Relaxed surfaces of AuSbSe (Pca21)

Miller indices refer to the conventional cell with roughly a = 8.8 Å, b = 6.3 Å, c = 6.1 Å. A slab's termination, or an adsorbate's site, needn't be the most stable one. Unless it was free, the lattice is the bulk crystal's, which may come from another functional.

A (100) slab (8 Au, 8 Sb and 8 Se atoms), relaxed in r2SCAN+D4:
24
Lattice="5.9977 0 0 0 6.2343 0 0 0 28.7778" pbc="T T F"
Sb 3.582 3.952 7.121
Se 5.311 0.827 7.219
Au 3.007 1.562 8.103
Au 5.956 4.715 8.063
Sb 0.597 2.309 8.928
Se 2.318 5.411 8.864
Sb 3.606 2.281 11.369
Se 5.326 5.397 11.429
Au 0.007 1.528 12.228
Au 2.999 4.683 12.282
Se 2.327 0.811 13.092
Sb 0.605 3.929 13.156
Sb 3.604 3.929 15.622
Se 5.326 0.811 15.686
Au 3.006 1.528 16.55
Au 0 4.683 16.496
Se 2.327 5.397 17.348
Sb 0.607 2.281 17.408
Sb 3.595 2.309 19.85
Se 5.316 5.411 19.913
Au 0.008 1.562 20.675
Au 2.957 4.715 20.714
Se 2.313 0.827 21.558
Sb 0.583 3.952 21.657
